Relaxed crystal structures

BaFe2H6 (P6/mmm), relaxed in r2SCAN:
{"group": "P6/mmm", "cell": {"a": 4.556, "c": 5.16}, "sites": [["Ba", "1a", 0, 0, 0], ["Fe", "2d", "1/3", "2/3", 0.5], ["H", "6i", 0.5, 0, 0.2905]]}

BaFe2H6 (P-31m), no spin, relaxed in r2SCAN:
{"group": "P-31m", "cell": {"a": 4.451, "c": 5.262}, "sites": [["Ba", "1a", 0, 0, 0], ["Fe", "2d", "1/3", "2/3", 0.5], ["H", "6k", 0.4115, 0, 0.3193]]}
